Relaxed point defects in Y4Ba8Cu12O25 (Pmmm)

Each is one defect in a periodic cell, named by the atoms that it adds and removes. Nearby atoms may have rearranged, and its site needn't be the most stable one. Unless it was free, the lattice is the bulk crystal's, which may come from another functional.

One interstitial O atom (Ba16Cu24O51Y8, net moment 0.2 μB), relaxed in r2SCAN with the lattice free:
99
Lattice="0 7.7395 0 0 0 11.8193 15.339 0 0" pbc="T T T"
O 11.482 0.002 1.756
O 3.857 0.148 1.77
O 3.857 3.722 1.77
O 0.003 3.879 1.845
O 7.68 3.888 1.759
O 11.481 3.868 1.756
O 0.003 7.731 1.844
O 7.68 7.722 1.759
Ba 1.905 5.805 2.142
Ba 1.85 1.935 2.231
Ba 13.482 1.935 2.208
Ba 5.693 5.805 2.227
Ba 13.487 5.805 2.21
Ba 5.774 1.935 2.308
Ba 9.599 1.935 2.292
Ba 9.591 5.805 2.293
Cu 0.006 3.874 4.248
Cu 3.827 0.003 4.266
Cu 11.519 0 4.275
Cu 3.827 3.867 4.267
Cu 7.67 3.874 4.294
Cu 11.519 3.871 4.276
Cu 0.006 7.736 4.251
Cu 7.67 7.735 4.294
O 3.842 5.805 4.44
O 1.917 0 4.459
O 5.752 0 4.458
O 9.593 0.001 4.458
O 13.429 0.001 4.459
O 0.001 1.935 4.453
O 3.842 1.935 4.466
O 7.676 1.935 4.453
O 11.502 1.935 4.453
O 1.918 3.87 4.459
O 5.752 3.87 4.458
O 9.593 3.87 4.458
O 13.429 3.87 4.458
O 0.001 5.805 4.456
O 7.676 5.805 4.457
O 11.503 5.805 4.454
Y 1.917 1.935 5.889
Y 5.739 1.935 5.889
Y 9.6 1.935 5.889
Y 13.434 1.935 5.889
Y 1.914 5.804 5.889
Y 5.744 5.805 5.889
Y 9.6 5.805 5.889
Y 13.433 5.804 5.889
O 1.917 0 7.319
O 5.752 0 7.32
O 9.593 0.001 7.32
O 13.429 0.001 7.32
O 0.001 1.935 7.325
O 3.842 1.935 7.313
O 7.676 1.935 7.326
O 11.502 1.935 7.325
O 1.918 3.87 7.319
O 5.752 3.87 7.32
O 9.593 3.87 7.32
O 13.429 3.87 7.32
O 0.001 5.805 7.322
O 3.842 5.805 7.338
O 7.676 5.805 7.322
O 11.503 5.805 7.325
Cu 3.827 0.003 7.512
Cu 11.519 0 7.503
Cu 0.006 3.874 7.53
Cu 3.827 3.867 7.512
Cu 7.67 3.874 7.485
Cu 11.519 3.871 7.503
Cu 0.006 7.736 7.527
Cu 7.67 7.735 7.485
Ba 1.85 1.935 9.548
Ba 5.774 1.935 9.471
Ba 9.599 1.935 9.486
Ba 9.591 5.805 9.486
Ba 13.482 1.935 9.57
Ba 1.905 5.805 9.636
Ba 5.693 5.805 9.552
Ba 13.487 5.805 9.569
O 0.003 3.879 9.933
O 0.003 7.731 9.935
O 11.482 0.002 10.022
O 3.857 0.148 10.008
O 3.857 3.722 10.008
O 7.68 3.888 10.019
O 11.481 3.868 10.022
O 7.68 7.722 10.019
Cu 11.472 0 11.799
Cu 15.327 -0.001 11.799
O 15.284 1.935 11.799
Cu 3.873 3.935 11.799
Cu 7.684 3.879 11.799
Cu 11.471 3.87 11.799
Cu 15.327 3.871 11.799
O 3.895 5.805 11.799
O 15.31 5.805 11.799
Cu 3.873 7.674 11.799
Cu 7.684 7.73 11.799
